Relaxed point defects in ScY2Ga3O9 (P63cm)

Each is one defect in a periodic cell, named by the atoms that it adds and removes. Nearby atoms may have rearranged, and its site needn't be the most stable one. Unless it was free, the lattice is the bulk crystal's, which may come from another functional.

Sc in place of one O atom (Ga18O53Sc7Y12, charge +4, atomic moments summing to 0.7 μB), loosely relaxed in r2SCAN:
90
Lattice="8.9238 5.1522 0 0 10.3043 0 0 0 11.5392" pbc="T T T"
Y 5.952 3.436 0.293
Y 2.935 1.698 0.476
Y 0.04 6.844 0.489
Y 5.936 6.929 0.522
Y 2.973 8.595 0.481
O 4.708 5.074 1.207
O 5.134 11.827 1.182
O 8.01 13.985 1.189
O 2.153 6.618 1.298
O 5.069 8.913 1.271
O 1.706 10.291 1.271
O 1.582 3.374 1.665
O 8.058 7.171 1.684
O 8.145 9.973 1.67
O 5.601 6.919 2.895
O 0.018 7.108 2.903
O 2.963 8.597 2.944
O 3.15 11.895 2.896
O 5.919 13.668 2.906
Ga 4.991 5.113 3.132
Ga 2.059 6.851 3.149
Sc 8.855 8.476 3.141
Ga 5.023 12.001 3.125
Ga 7.891 13.878 3.123
Ga 2.614 3.361 3.178
Ga 7.435 6.185 3.172
Ga 4.913 8.684 3.15
Ga 1.966 10.263 3.16
Ga 7.71 10.909 3.185
O 3.098 5.097 3.503
O 0.087 10.234 3.538
O 5.958 10.41 3.505
O 7.859 7.285 4.644
O 1.585 3.136 4.672
O 8.349 10.098 4.691
O 1.989 6.902 5.001
O 4.923 8.607 5.024
O 2.089 10.299 5.042
O 4.87 12.148 5.045
O 7.86 13.608 5.028
O 5.103 5.155 5.052
Sc 3.079 5.241 5.825
Sc 0.058 10.187 5.801
Sc 5.83 10.347 5.831
Y 5.976 6.915 6.146
Y 2.939 1.719 6.189
Y 0.027 6.832 6.163
Y 2.989 8.597 6.188
Y 5.959 13.743 6.243
Y 8.921 8.58 6.312
O 0.809 1.504 6.996
O 3.801 3.647 6.998
O 1.268 5.093 6.993
O 7.214 5.21 6.985
O 3.905 6.695 6.984
O 0.879 8.729 6.981
O 6.852 8.852 6.996
O 4.164 10.341 7.008
O 6.865 11.776 6.994
O 2.934 1.724 8.672
O 0.033 6.837 8.664
O 5.967 6.908 8.658
O 2.977 8.586 8.685
O 5.956 3.439 8.797
Ga 0.98 1.624 8.888
Ga 3.912 3.469 8.903
Ga 1.082 5.189 8.889
Ga 6.997 5.196 8.901
Ga 4.008 6.897 8.897
Ga 0.998 8.548 8.894
Ga 6.864 8.639 8.891
O 8.923 8.589 8.858
Ga 3.932 10.326 8.898
Ga 6.953 11.96 8.903
O 3.033 5.225 9.179
O 0.031 10.223 9.18
O 5.875 10.323 9.179
O 1.031 1.67 10.788
O 3.851 3.38 10.81
O 1.019 5.207 10.795
O 6.941 5.301 10.817
O 4.052 6.983 10.805
O 1.045 8.451 10.8
O 6.868 8.569 10.794
O 3.817 10.327 10.787
O 7.067 11.954 10.811
Sc 5.796 10.323 11.443
Sc 3.069 5.274 11.456
Y 8.916 8.581 11.522
Sc 0.062 10.173 11.458

Sc in place of one O atom (Ga18O53Sc7Y12, charge -2, atomic moments summing to 0.8 μB), loosely relaxed in r2SCAN:
90
Lattice="8.9238 5.1522 0 0 10.3043 0 0 0 11.5392" pbc="T T T"
Sc 2.954 5.15 0.007
Sc 0.031 10.321 0.019
Y 5.961 6.857 0.349
Y 5.975 3.481 0.388
Y 0.038 6.901 0.442
Y 2.995 8.604 0.524
Y 8.917 8.62 0.505
Y 3.047 12.036 0.563
O 7.692 10.382 1.142
O 5.243 11.823 1.051
O 4.674 5.207 1.173
O 2.138 6.661 1.203
O 8.029 6.685 1.224
O 5.155 8.743 1.154
O 8.066 13.941 1.209
O 2.085 3.653 1.274
O 1.726 10.319 1.327
O 5.93 3.7 2.853
O 5.98 6.737 2.93
O 0.201 6.944 2.938
O 3.217 8.391 2.941
O 8.647 8.824 2.95
O 3.591 12.107 2.867
Ga 5.632 12.083 2.972
Ga 1.775 3.146 3.149
Ga 4.813 5.144 3.108
Ga 7.945 6.959 3.137
Ga 5.111 8.319 3.053
Ga 7.737 10.588 3.127
Ga 7.852 13.623 3.133
Ga 2.076 6.816 3.15
Ga 1.325 10.947 3.163
O 2.939 5.135 3.463
O 8.478 5.092 3.511
O 5.811 9.981 3.455
Sc 3.703 10.337 3.88
O 4.989 5.143 5.042
O 1.953 3.354 5.062
O 1.977 6.936 5.084
O 7.827 6.999 5.056
O 4.804 8.511 5.11
O 7.95 10.353 5.088
O 4.859 11.87 5.111
O 7.847 13.597 5.086
Sc 2.951 5.128 5.715
Sc 8.758 5.128 5.724
Sc 5.989 10.254 5.847
Y 0.005 6.868 6.206
Y 5.897 6.852 6.212
Y 8.911 8.595 6.174
Y 5.89 13.673 6.156
Y 2.938 1.75 6.367
Y 2.955 8.492 6.379
O 0.837 1.465 6.999
O 3.84 3.632 7.043
O 1.229 5.137 7.023
O 7.116 5.115 6.992
O 6.815 8.755 7.049
O 0.859 8.861 6.989
O 3.842 6.606 7.077
O 4.161 10.272 7.111
O 6.814 11.809 7.055
O 2.945 1.729 8.727
O 0.018 3.419 8.666
O 5.928 3.449 8.694
O 5.952 6.848 8.71
O 0.045 6.899 8.662
O 2.944 8.556 8.728
Ga 0.956 1.693 8.933
Ga 3.947 3.459 8.937
Ga 1.029 5.145 8.902
Ga 6.961 5.14 8.886
Ga 3.944 6.814 8.939
Ga 0.965 8.63 8.915
Ga 6.946 8.596 8.911
Ga 6.942 12.015 8.899
Ga 3.98 10.294 8.971
O 2.973 5.131 9.225
O 8.908 5.157 9.189
O 5.958 10.3 9.221
O 7.047 8.489 10.75
O 7.065 12.155 10.716
O 1.052 1.785 10.812
O 3.996 3.355 10.801
O 0.897 5.15 10.764
O 6.886 5.156 10.754
O 3.989 6.962 10.775
O 1.069 8.568 10.793
O 3.859 10.303 10.815
Sc 6.012 10.318 11.478

Ga in place of one O atom (Ga19O53Sc6Y12, charge +1), relaxed in r2SCAN:
90
Lattice="8.9238 5.1522 0 0 10.3043 0 0 0 11.5392" pbc="T T T"
Sc 2.973 5.15 0.018
Y 5.93 3.428 0.438
Y 0.004 6.85 0.438
Y 5.969 6.874 0.413
Y 2.971 8.606 0.414
Y 8.917 8.58 0.426
Y 2.973 12.012 0.427
O 8.143 6.571 0.96
O 1.62 10.338 0.965
O 5.088 8.809 1.2
O 7.688 10.295 1.23
O 5.072 11.805 1.231
O 2.084 3.609 1.289
O 4.749 5.15 1.271
O 2.086 6.687 1.27
O 8.109 14.047 1.439
Ga 0.068 0.117 2.317
O 5.873 6.939 2.922
O 3.078 8.553 2.922
O 8.837 8.541 2.955
O 2.978 11.922 2.955
O 8.876 11.918 2.952
O 5.884 13.645 2.952
Ga 4.907 5.165 3.147
Ga 2.02 6.832 3.147
Ga 4.984 8.627 3.127
Ga 7.875 10.225 3.129
Ga 4.918 11.931 3.129
Ga 1.968 3.407 3.158
Ga 7.754 13.428 3.222
O 2.962 5.129 3.446
Ga 7.747 6.889 3.386
Ga 2.093 10.147 3.386
O 5.942 10.289 3.434
O 1.939 3.359 5.022
O 5.053 5.179 5.01
O 1.959 6.965 5.01
O 4.928 8.534 5.048
O 7.99 10.306 5.024
O 4.93 12.071 5.023
O 7.969 13.804 4.986
O 7.901 6.922 5.226
O 2.044 10.303 5.226
Sc 2.979 5.16 5.749
Sc 5.95 10.304 5.774
Sc 0.02 0.034 5.997
Y 3.019 1.742 6.235
Y 5.934 3.439 6.196
Y 0 3.486 6.236
Y 0.012 6.859 6.196
Y 5.923 6.891 6.276
Y 3.007 8.574 6.276
O 0.917 1.588 7.034
O 3.865 3.684 7.01
O 7.142 5.126 7.045
O 1.258 5.189 7.011
O 3.835 6.641 7.05
O 0.869 8.749 7.045
O 6.812 8.816 7.044
O 4.23 10.306 7.043
O 6.842 11.85 7
O 3.033 1.755 8.684
O 0.004 3.504 8.685
O 5.942 6.879 8.729
O 2.986 8.585 8.729
O 8.92 11.997 8.694
O 5.929 13.722 8.693
Ga 1.037 1.795 8.86
Ga 3.964 3.481 8.917
Ga 6.918 5.141 8.895
Ga 1.033 5.174 8.917
Ga 3.947 6.835 8.936
Ga 0.994 8.562 8.895
Ga 6.933 8.649 8.913
Ga 4.024 10.329 8.913
Ga 6.936 12.014 8.908
O 0.024 0.041 9.077
O 2.972 5.147 9.233
O 5.973 10.347 9.225
O 1.09 1.885 10.679
O 6.858 5.082 10.743
O 0.974 8.481 10.744
O 4.012 3.39 10.816
O 0.93 5.17 10.816
O 3.994 6.918 10.818
O 6.981 8.531 10.775
O 3.897 10.311 10.775
O 7.006 12.135 10.807
Sc 0.046 0.079 11.151
Sc 5.951 10.306 11.522

Ga in place of one O atom (Ga19O53Sc6Y12, charge +3), relaxed in r2SCAN:
90
Lattice="8.9238 5.1522 0 0 10.3043 0 0 0 11.5392" pbc="T T T"
Sc 2.975 5.153 0.014
Y 2.993 1.734 0.41
Y 5.927 3.427 0.409
Y 0.005 3.457 0.408
Y 0.005 6.846 0.409
Y 5.929 6.877 0.409
Y 2.993 8.571 0.41
O 5.082 8.797 1.224
O 7.69 10.304 1.224
O 5.081 11.811 1.224
O 2.087 3.615 1.275
O 4.752 5.153 1.275
O 8.104 6.575 1.32
O 2.087 6.69 1.275
O 1.643 10.304 1.347
O 8.104 14.033 1.332
Ga 8.917 5.156 2.336
O 5.93 6.931 2.922
O 3.049 8.594 2.923
O 8.881 8.635 2.923
O 3.047 12.014 2.924
O 8.881 11.966 2.923
O 5.925 13.675 2.923
Ga 2.006 3.475 3.147
Ga 4.913 5.153 3.148
Ga 2.007 6.829 3.147
Ga 4.993 8.634 3.129
Ga 7.874 10.301 3.129
Ga 4.991 11.971 3.129
Ga 2.328 10.303 3.242
Ga 7.766 13.448 3.246
Ga 7.77 7.151 3.252
O 2.975 5.151 3.438
O 5.95 10.303 3.425
O 1.936 3.356 5.001
O 5.05 5.154 5.001
O 1.936 6.95 5
O 7.932 6.87 5.04
O 4.929 8.535 5.019
O 1.976 10.304 5.024
O 7.992 10.304 5.02
O 4.929 12.073 5.019
O 7.933 13.74 5.032
Sc 2.974 5.153 5.755
Sc 5.949 10.304 5.787
Sc 8.922 5.152 5.94
Y 2.99 1.735 6.223
Y 5.925 3.429 6.226
Y 0.007 3.458 6.228
Y 0.007 6.847 6.226
Y 5.925 6.875 6.228
Y 2.99 8.569 6.224
O 0.888 1.534 7.025
O 3.84 3.651 7.014
O 1.242 5.153 7.016
O 7.15 5.151 7.025
O 3.839 6.655 7.016
O 0.887 8.77 7.025
O 6.829 8.782 7.031
O 4.188 10.305 7.028
O 6.829 11.828 7.03
O 2.982 1.739 8.724
O 5.928 3.441 8.724
O 0.016 3.451 8.726
O 0.016 6.857 8.726
O 5.929 6.866 8.725
O 2.98 8.57 8.726
Ga 1.005 1.739 8.887
Ga 3.944 3.474 8.913
Ga 1.037 5.154 8.913
Ga 6.916 5.153 8.887
Ga 3.944 6.834 8.914
Ga 1.004 8.568 8.888
Ga 6.925 8.615 8.916
Ga 3.996 10.306 8.915
Ga 6.925 11.997 8.915
O -0.001 0.002 9.113
O 2.976 5.154 9.23
O 5.948 10.307 9.239
O 1.017 1.752 10.777
O 3.994 3.385 10.818
O 0.935 5.152 10.817
O 6.896 5.151 10.775
O 3.995 6.921 10.817
O 6.997 8.491 10.798
O 1.015 8.552 10.778
O 3.853 10.305 10.8
O 6.997 12.12 10.799
Sc 8.921 5.153 11.195
Sc 5.95 10.304 11.523

Ga in place of one O atom (Ga19O53Sc6Y12, charge +5), loosely relaxed in r2SCAN:
90
Lattice="8.9238 5.1522 0 0 10.3043 0 0 0 11.5392" pbc="T T T"
Sc 2.993 5.152 0.054
Y 3.016 1.748 0.319
Y 3.016 8.556 0.319
Y 0.024 3.469 0.423
Y 0.024 6.835 0.423
Y 5.939 6.877 0.446
Y 5.94 13.729 0.446
O 5.057 8.804 1.233
O 7.695 10.304 1.24
O 5.056 11.805 1.234
O 2.109 3.577 1.295
O 4.769 5.151 1.303
O 2.109 6.727 1.294
O 1.705 10.305 1.293
O 8.141 6.568 1.539
O 8.141 14.041 1.54
Ga 0.106 10.305 2.266
O 5.903 6.951 2.93
O 5.903 13.655 2.931
O 3.078 8.596 3.043
O 8.904 8.678 2.956
O 8.905 11.928 2.955
O 3.078 12.009 3.046
Ga 5.006 8.642 3.147
Ga 2.488 10.303 3.074
Ga 5.006 11.965 3.149
Ga 2.008 3.484 3.166
Ga 4.901 5.152 3.17
Ga 2.009 6.819 3.166
Ga 7.882 10.304 3.151
Ga 7.699 7.3 3.293
Ga 7.701 13.308 3.293
O 2.967 5.151 3.444
O 5.961 10.304 3.444
O 0.848 10.305 3.94
O 1.955 3.359 5.019
O 5.048 5.152 5.015
O 1.954 6.947 5.019
O 7.879 6.877 5.027
O 4.943 8.541 5.048
O 7.99 10.305 5.048
O 7.881 13.732 5.026
O 4.942 12.069 5.051
Sc 2.969 5.153 5.75
Sc 5.961 10.304 5.815
Sc 8.821 5.152 5.926
Y 5.935 3.432 6.25
Y 0.011 3.457 6.233
Y 0.01 6.848 6.234
Y 3.049 1.84 6.281
Y 5.931 6.876 6.251
Y 3.056 8.46 6.283
O 0.95 1.479 6.937
O 0.953 8.826 6.936
O 3.853 3.674 7.045
O 1.247 5.153 7.02
O 7.148 5.153 7.042
O 3.854 6.627 7.047
O 4.111 10.304 6.993
O 6.83 8.774 7.053
O 6.829 11.835 7.053
O 2.995 1.768 8.748
O 0.041 3.424 8.697
O 0.041 6.884 8.696
O 2.994 8.538 8.75
Ga 1.021 1.737 8.843
O 5.943 3.462 8.752
O 5.945 6.846 8.753
Ga 1.021 8.569 8.843
Ga 3.968 3.504 8.945
Ga 1.053 5.154 8.915
Ga 6.918 5.153 8.925
Ga 3.969 6.802 8.946
Ga 6.939 8.605 8.934
Ga 4.014 10.305 8.894
Ga 6.94 12.006 8.934
O 0.025 10.306 9.073
O 5.96 10.307 9.239
O 2.978 5.154 9.256
O 0.996 1.763 10.762
O 4.035 3.417 10.84
O 0.939 5.152 10.829
O 6.961 5.152 10.834
O 4.036 6.888 10.84
O 0.996 8.543 10.763
O 7.019 8.477 10.819
O 3.871 10.304 10.77
O 7.019 12.132 10.819
Sc 0.052 10.305 11.133
Sc 5.961 10.305 11.537

Ga in place of one O atom (Ga19O53Sc6Y12, charge -1), loosely relaxed in r2SCAN:
90
Lattice="8.9238 5.1522 0 0 10.3043 0 0 0 11.5392" pbc="T T T"
Sc 2.972 5.151 0.005
Y 5.968 6.872 0.425
Y 2.963 8.606 0.428
Y 8.907 8.567 0.424
Y 2.963 11.999 0.426
Y 8.906 12.033 0.418
Y 5.966 13.73 0.417
O 8.09 6.586 0.949
O 8.079 13.996 0.933
O 1.642 10.301 0.954
O 5.086 8.81 1.205
O 7.673 10.302 1.207
O 5.085 11.798 1.207
O 2.088 3.617 1.266
O 4.742 5.15 1.265
O 2.088 6.684 1.266
Ga 0.036 0.02 2.525
O 5.919 6.947 2.944
O 3.067 8.597 2.946
O 8.871 8.666 2.941
O 3.077 12.018 2.941
O 8.869 11.953 2.938
O 5.924 13.659 2.936
Ga 1.985 3.437 3.141
Ga 4.955 5.152 3.138
Ga 1.985 6.868 3.14
Ga 4.985 8.624 3.117
Ga 7.881 10.31 3.116
Ga 4.995 11.981 3.115
Ga 7.881 6.979 3.336
Ga 7.884 13.652 3.314
O 2.973 5.149 3.447
Ga 2.127 10.317 3.354
O 5.95 10.302 3.434
O 1.937 3.351 5.016
O 5.052 5.153 5.013
O 1.938 6.952 5.015
O 4.931 8.537 5.037
O 7.993 10.306 5.032
O 4.931 12.075 5.03
O 7.902 6.924 5.215
O 2.055 10.307 5.226
O 7.904 13.691 5.2
Sc 2.975 5.152 5.731
Sc 5.95 10.304 5.755
Sc 0.002 0.002 5.961
Y 5.924 6.888 6.234
Y 3.007 8.572 6.238
Y 8.922 8.621 6.235
Y 3.008 12.039 6.242
Y 8.922 11.992 6.228
Y 5.926 13.723 6.228
O 3.832 3.676 7.018
O 1.267 5.154 7.017
O 7.134 5.151 7.048
O 3.83 6.629 7.018
O 0.895 8.753 7.049
O 6.813 8.811 7.017
O 4.228 10.305 7.019
O 6.813 11.8 7.014
O 0.896 1.553 7.052
O 5.92 6.906 8.67
O 3.02 8.58 8.67
O 8.908 8.632 8.672
O 3.02 12.031 8.672
O 8.909 11.979 8.671
O 5.92 13.705 8.672
Ga 1.007 1.747 8.885
Ga 3.949 3.466 8.915
Ga 1.027 5.152 8.914
Ga 6.903 5.152 8.881
Ga 3.949 6.839 8.916
Ga 1.008 8.556 8.883
Ga 6.916 8.629 8.894
Ga 4.014 10.304 8.896
Ga 6.915 11.977 8.891
O 8.92 5.15 9.125
O 2.975 5.153 9.218
O 5.946 10.302 9.194
O 1.087 1.883 10.69
O 6.736 5.154 10.687
O 1.093 8.415 10.688
O 3.989 3.377 10.795
O 0.93 5.147 10.794
O 3.993 6.923 10.796
O 6.972 8.528 10.758
O 3.895 10.303 10.76
O 6.968 12.069 10.753
Sc 8.911 15.447 11.247
Sc 5.947 10.302 11.506

Ga in place of one O atom (Ga19O53Sc6Y12, charge -3), loosely relaxed in r2SCAN:
90
Lattice="8.9238 5.1522 0 0 10.3043 0 0 0 11.5392" pbc="T T T"
Sc 2.96 5.165 0.002
Y 0.026 6.894 0.388
Y 8.885 8.606 0.437
Y 2.989 1.814 0.495
Y 5.93 6.84 0.54
Y 2.983 8.628 0.529
Y 5.974 13.691 0.577
O 2.001 3.767 1.115
O 1.692 10.335 1.117
O 2.081 6.677 1.208
O 8.058 6.67 1.197
O 5.097 8.828 1.227
O 7.702 10.393 1.191
O 5.094 11.696 1.241
O 8.156 13.95 1.178
O 4.67 5.132 1.305
Ga 1.358 0.844 2.828
O 3.718 2.867 2.828
O 0.034 6.908 2.95
O 6.01 6.993 2.897
O 3.113 8.331 2.946
O 8.745 8.74 2.927
O 6.172 13.746 2.875
Ga 1.859 3.282 3.087
Ga 4.613 4.544 3.119
Ga 7.843 6.989 3.141
Ga 7.916 10.405 3.144
Ga 7.98 13.783 3.116
Ga 2 6.801 3.162
Ga 5.057 8.58 3.162
Ga 4.633 11.551 3.193
O 2.717 5.114 3.481
O 8.578 5.224 3.454
O 6.09 10.212 3.493
Ga 2.858 10.016 4.074
O 4.962 5.054 4.931
O 1.941 3.296 5.08
O 1.981 6.951 5.1
O 7.913 6.99 5.068
O 5.024 8.422 5.088
O 8.072 10.348 5.09
O 5.046 12.065 5.08
O 7.973 13.645 5.059
Sc 2.947 5.097 5.714
Sc 8.88 5.143 5.706
Sc 5.971 10.273 5.757
Y 0.019 3.43 6.215
Y 5.969 6.798 6.165
Y 0.043 6.886 6.233
Y 3.053 12 6.222
Y 5.976 13.699 6.159
Y 3.098 8.457 6.386
O 0.936 1.441 6.977
O 3.879 3.602 7.024
O 1.264 5.146 7.041
O 7.221 5.118 7.003
O 6.823 8.746 7.046
O 0.969 8.861 7.005
O 6.853 11.801 7.05
O 3.921 6.522 7.067
O 4.244 10.275 7.1
O 0.021 3.408 8.662
O 5.96 3.445 8.67
O 5.978 6.827 8.699
O 0.03 6.912 8.677
O 3.031 8.529 8.738
O 2.993 12.025 8.693
Ga 1.002 1.686 8.88
Ga 3.981 3.443 8.923
Ga 1.042 5.148 8.892
Ga 6.96 5.131 8.922
Ga 1.012 8.63 8.89
Ga 6.937 8.589 8.915
Ga 6.939 12.011 8.913
Ga 4.004 6.789 8.957
Ga 4.028 10.3 8.958
O 3 5.12 9.239
O 8.91 5.161 9.192
O 5.99 10.304 9.238
O 1.046 1.824 10.745
O 0.869 5.18 10.721
O 1.081 8.541 10.742
O 4.059 3.351 10.805
O 6.818 5.121 10.804
O 4.028 6.945 10.821
O 6.965 8.471 10.776
O 3.866 10.334 10.798
O 6.977 12.143 10.77
Sc 8.912 5.166 11.463
Sc 5.952 10.311 11.535

Ga in place of one O atom (Ga19O53Sc6Y12, charge +2, atomic moments summing to 0.8 μB), relaxed in r2SCAN:
90
Lattice="8.9238 5.1522 0 0 10.3043 0 0 0 11.5392" pbc="T T T"
Sc 2.974 5.15 0.016
Y 5.926 3.427 0.427
Y 0.005 6.846 0.427
Y 5.953 6.874 0.407
Y 2.978 8.592 0.408
Y 8.919 8.593 0.418
Y 2.983 12.021 0.419
O 8.129 6.567 1.087
O 1.625 10.323 1.091
O 5.08 8.797 1.212
O 7.688 10.296 1.23
O 5.074 11.806 1.23
O 2.083 3.607 1.286
O 4.751 5.153 1.275
O 2.088 6.691 1.274
O 8.112 14.051 1.432
Ga 0.058 0.102 2.297
O 5.921 6.934 2.918
O 3.047 8.592 2.918
O 8.846 8.567 2.941
O 2.997 11.943 2.941
O 8.877 11.931 2.942
O 5.895 13.653 2.942
Ga 4.911 5.159 3.147
Ga 2.013 6.832 3.147
Ga 4.984 8.628 3.126
Ga 7.87 10.253 3.129
Ga 4.945 11.941 3.13
Ga 1.984 3.435 3.154
Ga 7.751 13.422 3.226
Ga 7.778 7.001 3.338
Ga 2.175 10.233 3.337
O 2.967 5.137 3.441
O 5.943 10.293 3.431
O 1.936 3.353 5.012
O 5.053 5.171 5.003
O 1.951 6.961 5.003
O 4.924 8.528 5.031
O 7.99 10.302 5.021
O 4.926 12.07 5.021
O 7.964 13.795 4.986
O 7.913 6.902 5.164
O 2.021 10.304 5.162
Sc 2.977 5.156 5.751
Sc 5.948 10.302 5.778
Sc 0.014 0.023 5.984
Y 3.01 1.739 6.238
Y 5.931 3.436 6.204
Y 0.002 3.476 6.239
Y 0.01 6.854 6.204
Y 5.924 6.883 6.258
Y 2.999 8.571 6.257
O 0.908 1.571 7.036
O 3.859 3.672 7.01
O 7.143 5.133 7.038
O 1.251 5.178 7.011
O 3.837 6.644 7.036
O 0.874 8.753 7.037
O 6.815 8.802 7.039
O 4.215 10.302 7.039
O 6.838 11.843 7.008
O 3.016 1.75 8.702
O 5.93 3.425 8.707
O 0.008 3.487 8.703
O 0.001 6.848 8.708
O 5.937 6.871 8.73
O 2.981 8.577 8.73
Ga 1.028 1.778 8.874
Ga 3.959 3.478 8.915
Ga 6.918 5.144 8.892
Ga 1.033 5.168 8.916
Ga 3.944 6.832 8.927
Ga 0.996 8.563 8.892
Ga 6.928 8.635 8.915
Ga 4.014 10.317 8.914
Ga 6.933 12.008 8.911
O 0.017 0.029 9.09
O 2.971 5.146 9.232
O 5.965 10.333 9.232
O 1.058 1.83 10.717
O 4.006 3.39 10.819
O 6.881 5.104 10.757
O 0.932 5.164 10.819
O 3.993 6.915 10.816
O 0.98 8.511 10.758
O 6.987 8.514 10.785
O 3.881 10.308 10.785
O 7.003 12.13 10.809
Sc 0.031 0.053 11.163
Sc 5.95 10.304 11.524

Ga in place of one O atom (Ga19O53Sc6Y12, charge +4, atomic moments summing to 0.7 μB), loosely relaxed in r2SCAN:
90
Lattice="8.9238 5.1522 0 0 10.3043 0 0 0 11.5392" pbc="T T T"
Sc 2.975 5.153 0.02
Y 3.002 1.742 0.403
Y 5.915 3.423 0.402
Y 0.008 3.47 0.403
Y 0.008 6.834 0.402
Y 5.916 6.88 0.402
Y 3.002 8.563 0.402
O 5.082 8.801 1.217
O 7.686 10.304 1.217
O 5.082 11.808 1.217
O 2.086 3.612 1.277
O 4.755 5.152 1.276
O 2.085 6.693 1.276
O 8.107 6.569 1.42
O 1.637 10.304 1.424
O 8.107 14.04 1.421
Ga -0.001 0 2.309
O 5.905 6.943 2.918
O 3.063 8.583 2.918
O 8.882 8.662 2.919
O 8.883 11.944 2.919
O 3.063 12.023 2.92
O 5.905 13.665 2.92
Ga 2.011 3.483 3.147
Ga 4.902 5.153 3.147
Ga 2.012 6.821 3.147
Ga 4.99 8.64 3.124
Ga 7.87 10.304 3.125
Ga 4.99 11.967 3.125
Ga 7.71 7.255 3.249
Ga 2.431 10.303 3.248
Ga 7.711 13.353 3.248
O 2.975 5.151 3.435
O 5.949 10.304 3.42
O 1.937 3.355 4.995
O 5.051 5.153 4.995
O 7.96 6.822 4.98
O 1.937 6.95 4.995
O 4.932 8.541 5.017
O 1.927 10.305 4.978
O 7.986 10.304 5.018
O 4.931 12.068 5.018
O 7.96 13.786 4.98
Sc 2.975 5.152 5.752
Sc 5.949 10.304 5.794
Sc 0 -0.001 5.978
Y 2.989 1.74 6.219
Y 5.922 3.433 6.22
Y 0.013 3.459 6.22
Y 0.013 6.845 6.22
Y 5.922 6.87 6.22
Y 2.99 8.563 6.219
O 0.89 1.541 7.024
O 3.844 3.647 7.009
O 1.237 5.152 7.01
O 7.144 5.152 7.024
O 3.844 6.658 7.01
O 0.891 8.763 7.024
O 6.837 8.768 7.026
O 4.175 10.304 7.025
O 6.836 11.84 7.026
O 2.977 1.744 8.732
O 5.927 3.448 8.732
O 0.022 3.45 8.732
O 0.023 6.857 8.732
O 5.928 6.859 8.733
O 2.976 8.564 8.732
Ga 1.009 1.747 8.89
Ga 3.943 3.477 8.91
Ga 1.04 5.153 8.91
Ga 6.909 5.153 8.89
Ga 3.944 6.83 8.91
Ga 1.008 8.56 8.891
Ga 6.928 8.611 8.915
Ga 3.993 10.305 8.915
Ga 6.928 12 8.915
O 0.001 0.002 9.104
O 2.976 5.154 9.228
O 5.95 10.306 9.24
O 1.007 1.742 10.795
O 3.993 3.388 10.819
O 0.938 5.152 10.819
O 6.912 5.152 10.795
O 3.994 6.918 10.82
O 7.004 8.479 10.8
O 1.006 8.562 10.795
O 3.84 10.305 10.8
O 7.004 12.131 10.8
Sc 0 0 11.169
Sc 5.949 10.304 11.521

Ga in place of one O atom (Ga19O53Sc6Y12, charge -2, atomic moments summing to 0.8 μB), loosely relaxed in r2SCAN:
90
Lattice="8.9238 5.1522 0 0 10.3043 0 0 0 11.5392" pbc="T T T"
Sc 2.961 5.16 0.013
Y 0.025 6.886 0.398
Y 8.886 8.6 0.416
Y 3.013 1.803 0.454
Y 5.941 6.833 0.54
Y 2.99 8.613 0.507
Y 5.986 13.692 0.574
O 1.995 3.727 1.132
O 1.706 10.33 1.126
O 2.084 6.671 1.213
O 8.087 6.661 1.23
O 5.104 8.82 1.218
O 7.712 10.367 1.199
O 5.108 11.698 1.224
O 8.156 13.952 1.194
O 4.684 5.128 1.315
Ga 1.33 0.863 2.775
O 3.714 2.873 2.824
O 6.013 6.994 2.918
O 3.111 8.347 2.934
O 8.79 8.707 2.943
O 6.167 13.703 2.899
O 0.033 6.897 2.955
Ga 1.886 3.332 3.109
Ga 4.62 4.546 3.122
Ga 5.074 8.59 3.138
Ga 7.937 10.38 3.144
Ga 7.981 13.769 3.128
Ga 1.997 6.812 3.161
Ga 7.839 6.975 3.16
Ga 4.689 11.595 3.165
O 2.724 5.13 3.486
O 8.644 5.2 3.48
O 6.105 10.213 3.491
Ga 2.913 10.03 4.009
O 4.959 5.058 4.93
O 1.943 3.297 5.08
O 1.973 6.964 5.097
O 7.902 6.981 5.071
O 4.949 8.482 5.072
O 8.076 10.338 5.089
O 5.009 12.04 5.087
O 7.962 13.647 5.07
Sc 2.941 5.113 5.719
Sc 8.85 5.142 5.746
Sc 5.991 10.282 5.766
Y 5.94 6.818 6.137
Y 0.015 3.428 6.221
Y 0.037 6.88 6.235
Y 5.97 13.7 6.151
Y 3.051 12.039 6.27
Y 3.059 8.463 6.394
O 0.933 1.441 6.981
O 3.878 3.623 7.03
O 1.262 5.142 7.041
O 7.186 5.136 6.997
O 6.811 8.743 7.031
O 0.946 8.861 7.012
O 6.845 11.802 7.047
O 3.901 6.55 7.06
O 4.219 10.277 7.078
O 2.997 1.731 8.703
O 0.013 3.407 8.662
O 5.963 3.445 8.672
O 5.964 6.831 8.692
O 0.027 6.905 8.675
O 3.018 8.53 8.739
Ga 0.993 1.684 8.885
Ga 3.99 3.458 8.93
Ga 1.043 5.147 8.895
Ga 6.948 5.14 8.921
Ga 0.994 8.625 8.898
Ga 6.93 8.583 8.907
Ga 4.026 10.297 8.945
Ga 6.939 12.01 8.913
Ga 3.999 6.792 8.959
O 3 5.125 9.241
O 8.898 5.159 9.187
O 5.984 10.298 9.224
O 1.047 1.807 10.746
O 0.879 5.174 10.728
O 1.072 8.538 10.749
O 4.067 3.363 10.811
O 6.826 5.126 10.808
O 4.034 6.932 10.827
O 6.966 8.462 10.77
O 3.873 10.324 10.788
O 6.984 12.131 10.77
Sc 8.911 5.154 11.457
Sc 5.962 10.301 11.523
